Relaxed structures: I4/mmm In(101) on Pbcn FeAl3Si2(110)

17 cells of In(101) on 2 of FeAl3Si2(110), with [1-5-1] along [1-10]; the film is strained by +1.9% and −3.3% in the plane and +1.6% along its normal. The learned potential PET-MAD placed the film on the substrate, for up to three pairs of terminations. DFT then relaxed up to 6 Å on each side of the interface, with the rest of the substrate held and the rest of the film rigid, and the same atoms of each slab alone.

The interface (Al72Fe24In85Si48), relaxed in r2SCAN+rVV10:
229
Lattice="8.5032 0 0 0 18.7639 0 0 0 38.4" pbc="T T F"
Al 5.157 1.399 7.036
Si 7.695 1.514 7.05
Si 3.442 3.182 7.048
Al 0.906 3.298 7.037
Al 3.348 6.022 6.995
Si 0.722 6.118 6.975
Si 4.969 7.956 6.972
Al 7.594 8.05 6.996
Al 5.157 10.781 7.036
Si 7.695 10.896 7.05
Si 3.442 12.564 7.048
Al 0.906 12.68 7.037
Al 3.348 15.404 6.995
Si 0.722 15.5 6.975
Si 4.969 17.338 6.972
Al 7.594 17.432 6.996
Al 6.314 6.05 8.253
Al 2.065 8.019 8.255
Al 6.314 15.432 8.253
Al 2.065 17.401 8.255
Si 2.153 1.508 8.528
Si 6.404 3.183 8.532
Si 2.153 10.89 8.528
Si 6.404 12.564 8.532
Al 8.448 0.022 9.117
Al 0.013 4.706 9.099
Al 4.19 4.669 9.12
Al 4.269 9.364 9.097
Al 8.448 9.404 9.117
Al 0.013 14.088 9.099
Al 4.19 14.051 9.12
Al 4.269 18.746 9.097
Fe 4.192 7.031 9.201
Fe 8.445 7.041 9.2
Fe 4.192 16.413 9.201
Fe 8.445 16.423 9.2
Fe 0.027 2.348 9.284
Fe 4.279 2.341 9.281
Fe 0.027 11.73 9.284
Fe 4.279 11.723 9.281
Si 2.069 6.136 9.923
Si 6.325 7.935 9.921
Si 2.069 15.518 9.923
Si 6.325 17.317 9.921
Al 6.377 1.257 10.205
Al 2.123 3.434 10.204
Al 6.377 10.639 10.205
Al 2.123 12.816 10.204
Al 0.966 1.265 11.336
Al 5.22 3.432 11.335
Al 7.524 5.954 11.285
Si 4.931 6.157 11.287
Si 0.679 7.921 11.287
Al 3.269 8.122 11.286
Al 0.966 10.647 11.336
Al 5.22 12.814 11.335
Al 7.524 15.336 11.285
Si 4.931 15.539 11.287
Si 0.679 17.303 11.287
Al 3.269 17.504 11.286
Si 3.553 1.467 11.354
Si 7.805 3.229 11.355
Si 3.553 10.849 11.354
Si 7.805 12.611 11.355
Al 2.095 5.972 12.485
Al 6.346 8.101 12.485
Al 2.095 15.354 12.485
Al 6.346 17.483 12.485
Si 6.411 1.449 12.749
Si 2.16 3.242 12.749
Si 6.411 10.831 12.749
Si 2.16 12.623 12.749
Al 0.021 0.003 13.445
Al 4.268 4.69 13.448
Fe 4.201 7.036 13.4
Fe 8.453 7.036 13.4
Al 0.02 9.385 13.443
Al 4.237 9.383 13.446
Al 4.268 14.071 13.448
Fe 4.201 16.418 13.4
Fe 8.453 16.418 13.4
Al 4.239 0.007 13.458
Fe 0.044 2.345 13.519
Fe 4.295 2.348 13.513
Al 8.486 4.686 13.458
Fe 0.047 11.73 13.52
Fe 4.303 11.725 13.505
Al 8.49 14.072 13.452
Si 6.334 6.168 14.155
Si 2.094 7.903 14.158
Si 6.341 15.559 14.157
Si 2.09 17.282 14.157
Al 2.146 1.312 14.449
Al 6.394 3.372 14.445
Al 2.156 10.692 14.43
Al 6.406 12.766 14.433
Si 0.684 6.151 15.532
Al 7.538 8.135 15.545
Si 4.921 17.311 15.533
Si 7.825 1.473 15.649
Si 3.568 3.23 15.637
Al 3.306 5.939 15.568
Si 4.919 7.93 15.562
Al 5.198 10.617 15.643
Si 7.828 10.848 15.647
Si 3.587 12.631 15.627
Al 3.302 15.306 15.557
Si 0.68 15.538 15.558
Al 7.554 17.525 15.563
Al 5.174 1.215 15.688
Al 0.949 3.462 15.671
Al 0.96 12.83 15.656
Al 6.357 5.932 16.698
Al 2.108 8.132 16.702
Al 6.362 15.309 16.681
Al 2.126 17.543 16.692
Si 2.175 1.428 17.023
Si 6.412 3.253 17.018
Si 2.186 10.805 16.985
Si 6.431 12.625 17
Fe 8.463 7.055 17.535
Fe 4.22 16.399 17.533
Fe 8.471 16.438 17.631
Fe 4.283 2.317 17.716
Fe 0.032 2.377 17.749
Fe 4.227 7.029 17.657
Fe 4.309 11.729 17.674
Al 0.093 0.033 17.787
Al 4.328 4.656 17.771
Al 0.097 9.38 17.785
Fe 0.052 11.72 17.767
Al 8.413 14.085 17.846
Al 8.38 4.735 17.9
Al 4.152 9.389 17.87
Al 4.407 14.062 17.865
Al 4.094 18.733 18.029
Si 2.149 15.482 18.148
Si 6.351 17.393 18.116
Si 2.094 6.111 18.221
Si 6.391 7.977 18.191
Al 2.161 12.792 18.504
Al 6.373 1.306 18.581
Al 2.125 3.394 18.573
Al 6.385 10.668 18.565
In 7.079 15.407 20.14
In 5.279 6.024 20.209
In 0.016 7.239 20.184
In 1.361 10.437 20.235
In 4.234 16.286 20.176
In 0.9 17.19 20.23
In 0.504 1.549 20.323
In 4.51 2.893 20.336
In 3.114 8.027 20.262
In 4.332 11.843 20.314
In 7.767 12.538 20.357
In 7.494 4.064 20.673
In 2.057 14.277 20.944
In 3.187 0.236 21.036
In 2.147 4.979 21.011
In 5.996 9.05 21.027
In 6.475 18.557 21.065
In 0.544 7.907 23.14
In 2.612 2.467 23.202
In 6.164 6.673 23.223
In 0.99 11.173 23.159
In 4.017 12.2 23.219
In 6.922 13.357 23.159
In 4.43 15.5 23.161
In 7.521 16.533 23.168
In 8.161 1.392 23.311
In 5.593 3.364 23.253
In 3.513 9.029 23.262
In 0.121 4.668 23.459
In 3.281 5.822 23.534
In 1.869 17.649 23.472
In 4.952 0.046 23.599
In 6.615 10.171 23.613
In 1.376 14.325 23.677
In 3.138 0.522 26.088
In 6.139 1.626 26.088
In 0.637 2.729 26.088
In 3.639 3.833 26.088
In 6.64 4.937 26.088
In 1.138 6.041 26.088
In 4.139 7.144 26.088
In 7.14 8.248 26.088
In 1.638 9.352 26.088
In 4.639 10.456 26.088
In 7.64 11.559 26.088
In 2.138 12.663 26.088
In 5.139 13.767 26.088
In 8.14 14.871 26.088
In 2.638 15.975 26.088
In 5.639 17.078 26.088
In 0.137 18.182 26.088
In 1.288 0.924 28.754
In 4.289 2.027 28.754
In 7.29 3.131 28.754
In 1.788 4.235 28.754
In 4.79 5.339 28.754
In 7.791 6.443 28.754
In 2.288 7.546 28.754
In 5.29 8.65 28.754
In 8.291 9.754 28.754
In 2.789 10.858 28.754
In 5.79 11.961 28.754
In 0.288 13.065 28.754
In 3.289 14.169 28.754
In 6.29 15.273 28.754
In 0.788 16.376 28.754
In 3.789 17.48 28.754
In 6.79 18.584 28.754
In 4.933 0.246 31.474
In 7.934 1.35 31.474
In 2.432 2.454 31.474
In 5.433 3.558 31.474
In 8.434 4.661 31.474
In 2.932 5.765 31.474
In 5.933 6.869 31.474
In 0.431 7.973 31.474
In 3.432 9.076 31.474
In 6.433 10.18 31.474
In 0.931 11.284 31.474
In 3.933 12.388 31.474
In 6.934 13.492 31.474
In 1.432 14.595 31.474
In 4.433 15.699 31.474
In 7.434 16.803 31.474
In 1.932 17.907 31.474

The strained slab of I4/mmm In(101) alone (In85), relaxed in r2SCAN+rVV10:
85
Lattice="8.5032 0 0 0 18.7639 0 0 0 24" pbc="T T F"
In 1.365 1.099 6.662
In 4.366 2.204 6.662
In 7.367 3.305 6.661
In 1.866 4.411 6.662
In 4.867 5.516 6.662
In 7.869 6.616 6.662
In 2.366 7.723 6.662
In 5.367 8.826 6.663
In 8.369 9.928 6.662
In 2.867 11.035 6.662
In 5.869 12.136 6.66
In 0.367 13.24 6.662
In 3.368 14.346 6.662
In 6.368 15.447 6.662
In 0.867 16.55 6.663
In 3.866 17.659 6.662
In 6.868 18.756 6.663
In 5.02 0.403 9.32
In 8.02 1.505 9.32
In 2.519 2.609 9.32
In 5.519 3.715 9.32
In 0.018 4.815 9.32
In 3.019 5.922 9.32
In 6.021 7.025 9.321
In 0.518 8.127 9.32
In 3.519 9.233 9.32
In 6.521 10.336 9.32
In 1.019 11.439 9.32
In 4.021 12.544 9.32
In 7.021 13.647 9.32
In 1.52 14.749 9.321
In 4.52 15.857 9.32
In 7.522 16.956 9.321
In 2.018 18.063 9.32
In 3.171 0.781 12.006
In 6.172 1.885 12.006
In 0.67 2.989 12.006
In 3.671 4.093 12.006
In 6.672 5.196 12.006
In 1.17 6.3 12.006
In 4.171 7.404 12.006
In 7.172 8.508 12.006
In 1.67 9.611 12.006
In 4.671 10.715 12.006
In 7.672 11.819 12.006
In 2.17 12.923 12.006
In 5.171 14.026 12.006
In 8.172 15.13 12.006
In 2.67 16.234 12.006
In 5.671 17.338 12.006
In 0.169 18.442 12.006
In 6.822 0.08 14.672
In 1.32 1.183 14.672
In 4.321 2.287 14.672
In 7.323 3.391 14.672
In 1.82 4.495 14.672
In 4.822 5.598 14.672
In 7.823 6.702 14.672
In 2.321 7.806 14.672
In 5.322 8.91 14.672
In 8.323 10.013 14.672
In 2.821 11.117 14.672
In 5.822 12.221 14.672
In 0.32 13.325 14.672
In 3.321 14.428 14.672
In 6.322 15.532 14.672
In 0.82 16.636 14.672
In 3.821 17.74 14.672
In 4.965 0.506 17.392
In 7.966 1.61 17.392
In 2.464 2.713 17.392
In 5.465 3.817 17.392
In 8.466 4.921 17.392
In 2.964 6.025 17.392
In 5.965 7.128 17.392
In 0.463 8.232 17.392
In 3.465 9.336 17.392
In 6.466 10.44 17.392
In 0.964 11.544 17.392
In 3.965 12.647 17.392
In 6.966 13.751 17.392
In 1.464 14.855 17.392
In 4.465 15.959 17.392
In 7.466 17.062 17.392
In 1.964 18.166 17.392

The interface (Al72Fe24In85Si48), relaxed in r2SCAN+rVV10:
229
Lattice="8.5032 0 0 0 18.7639 0 0 0 38.4" pbc="T T F"
Al 2.096 6.083 6.859
Al 6.35 8.009 6.879
Al 2.096 15.464 6.859
Al 6.35 17.391 6.879
Si 6.357 1.518 7.245
Si 2.105 3.166 7.241
Si 6.357 10.9 7.245
Si 2.105 12.548 7.241
Al 0.033 0.019 7.436
Al 4.275 4.673 7.441
Al 0.033 9.401 7.436
Al 4.275 14.055 7.441
Al 8.431 4.706 7.479
Al 4.173 9.37 7.472
Al 8.431 14.088 7.479
Al 4.173 18.752 7.472
Fe 4.192 7.021 7.75
Fe 4.192 16.403 7.75
Fe 8.445 7.054 7.75
Fe 8.445 16.436 7.75
Fe 4.263 2.338 7.865
Fe 0.015 2.356 7.866
Fe 0.015 11.738 7.866
Fe 4.263 11.72 7.865
Si 6.313 6.098 8.378
Si 2.064 7.972 8.385
Si 6.313 15.48 8.378
Si 2.064 17.354 8.385
Al 2.126 1.182 8.694
Al 6.377 3.51 8.688
Al 2.126 10.563 8.694
Al 6.377 12.892 8.688
Al 3.277 5.915 9.736
Al 7.525 8.165 9.737
Al 3.277 15.297 9.736
Al 7.525 17.546 9.737
Al 5.207 1.233 9.803
Al 0.961 3.463 9.804
Si 0.662 6.174 9.757
Si 4.915 7.907 9.758
Al 5.207 10.615 9.803
Al 0.961 12.845 9.804
Si 0.662 15.555 9.757
Si 4.915 17.289 9.758
Si 7.801 1.49 9.853
Si 3.551 3.21 9.856
Si 7.801 10.872 9.853
Si 3.551 12.591 9.856
Al 6.354 6.001 10.938
Al 2.103 8.075 10.945
Al 6.354 15.383 10.938
Al 2.103 17.457 10.945
Si 2.149 1.498 11.229
Si 6.401 3.19 11.228
Si 2.149 10.88 11.229
Si 6.401 12.572 11.228
Al 4.249 0 11.926
Al 8.5 0 11.926
Al 4.249 4.691 11.926
Al 8.5 4.691 11.926
Fe 4.2 7.036 11.877
Fe 8.451 7.036 11.877
Al 4.249 9.382 11.926
Al 8.5 9.382 11.926
Al 4.249 14.073 11.926
Al 8.5 14.073 11.926
Fe 4.2 16.418 11.877
Fe 8.451 16.418 11.877
Fe 0.046 2.345 11.975
Fe 4.297 2.345 11.975
Fe 0.046 11.727 11.975
Fe 4.297 11.727 11.975
Si 2.087 6.14 12.626
Si 6.339 7.933 12.626
Si 2.087 15.522 12.626
Si 6.339 17.314 12.626
Al 6.404 1.281 12.889
Al 2.152 3.41 12.889
Al 6.404 10.663 12.889
Al 2.152 12.791 12.889
Al 7.523 5.985 14
Si 4.952 6.14 14.003
Si 0.697 7.947 14.002
Al 3.268 8.1 13.998
Al 7.52 15.361 14.003
Si 4.946 15.523 14.008
Si 0.698 17.322 14.004
Al 3.268 17.488 14.009
Al 0.971 1.277 14.083
Si 3.557 1.464 14.107
Si 7.804 3.229 14.094
Al 5.231 3.416 14.081
Al 0.98 10.66 14.077
Si 3.554 10.853 14.088
Si 7.805 12.608 14.088
Al 5.226 12.805 14.082
Al 2.101 5.933 15.157
Al 6.354 8.153 15.163
Al 2.107 15.321 15.163
Al 6.343 17.528 15.165
Si 6.418 1.456 15.498
Si 2.167 3.213 15.513
Si 6.424 10.866 15.498
Si 2.175 12.625 15.483
Al 0 4.697 16.133
Fe 4.194 7.046 16.106
Fe 8.44 7.051 16.109
Al 4.248 9.405 16.124
Al 0.012 14.069 16.128
Fe 4.196 16.428 16.116
Fe 8.446 16.417 16.114
Al 4.241 0.004 16.173
Al 4.253 4.694 16.151
Al 0.016 9.395 16.157
Fe 0.064 11.74 16.249
Al 4.26 14.085 16.171
Al 8.497 18.756 16.156
Fe 4.315 2.338 16.292
Fe 0.045 2.356 16.261
Fe 4.306 11.743 16.255
Si 6.337 6.156 16.808
Si 2.093 7.928 16.797
Si 6.348 15.553 16.81
Si 2.086 17.303 16.814
Al 6.422 3.399 17.205
Al 2.171 10.722 17.225
Al 6.428 12.779 17.247
Al 2.139 1.306 17.282
Al 3.262 5.984 18.241
Si 0.77 6.224 18.165
Si 4.98 7.921 18.165
Al 7.491 8.124 18.239
Si 0.746 15.557 18.184
Si 5.053 17.247 18.195
Si 7.866 1.294 18.276
Si 3.524 3.373 18.287
Al 5.176 10.573 18.342
Si 7.772 10.73 18.27
Si 3.562 12.754 18.315
Al 3.276 15.376 18.279
Al 7.571 17.453 18.334
Al 5.215 1.174 18.366
Al 0.927 3.546 18.358
Al 0.903 12.896 18.375
In 6.612 5.059 19.706
In 2.707 9.343 19.805
In 7.071 13.919 19.972
In 1.267 1.056 20.331
In 4.097 0.089 20.732
In 0.141 7.291 20.701
In 4.76 15.762 20.735
In 1.523 16.616 20.709
In 6.804 2.19 20.824
In 4.234 6.757 20.78
In 0.271 10.974 20.801
In 4.644 11.996 20.808
In 3.962 3.6 20.953
In 6.134 9.181 20.997
In 0.909 4.288 21.105
In 2.006 13.541 21.08
In 7.164 17.789 21.213
In 2.127 8.502 22.807
In 7.15 12.844 22.975
In 3.11 1.856 23.433
In 4.182 13.933 23.432
In 3.692 17.238 23.44
In 5.677 4.123 23.516
In 2.659 5.333 23.529
In 8.096 6.207 23.481
In 0.754 18.407 23.458
In 6.083 0.74 23.628
In 0.078 2.798 23.589
In 5.176 7.444 23.573
In 7.72 9.629 23.61
In 4.554 10.613 23.555
In 1.629 11.706 23.611
In 1.136 15.116 23.577
In 6.668 15.977 23.6
In 8.039 1.013 26.226
In 5.038 2.117 26.226
In 2.037 3.221 26.226
In 7.539 4.324 26.226
In 4.538 5.428 26.226
In 1.537 6.532 26.226
In 7.039 7.636 26.226
In 4.038 8.739 26.226
In 1.036 9.843 26.226
In 6.539 10.947 26.226
In 3.537 12.051 26.226
In 0.536 13.154 26.226
In 6.038 14.258 26.226
In 3.037 15.362 26.226
In 0.036 16.466 26.226
In 5.538 17.569 26.226
In 2.537 18.673 26.226
In 4.387 0.311 28.892
In 1.386 1.415 28.892
In 6.888 2.519 28.892
In 3.887 3.623 28.892
In 0.886 4.726 28.892
In 6.388 5.83 28.892
In 3.387 6.934 28.892
In 0.386 8.037 28.892
In 5.888 9.141 28.892
In 2.887 10.245 28.892
In 8.389 11.349 28.892
In 5.388 12.453 28.892
In 2.386 13.556 28.892
In 7.889 14.66 28.892
In 4.887 15.764 28.892
In 1.886 16.868 28.892
In 7.388 17.971 28.892
In 6.245 0.738 31.612
In 3.243 1.841 31.612
In 0.242 2.945 31.612
In 5.744 4.049 31.612
In 2.743 5.153 31.612
In 8.245 6.256 31.612
In 5.244 7.36 31.612
In 2.243 8.464 31.612
In 7.745 9.568 31.612
In 4.744 10.671 31.612
In 1.743 11.775 31.612
In 7.245 12.879 31.612
In 4.244 13.983 31.612
In 1.243 15.086 31.612
In 6.745 16.19 31.612
In 3.744 17.294 31.612
In 0.743 18.398 31.612
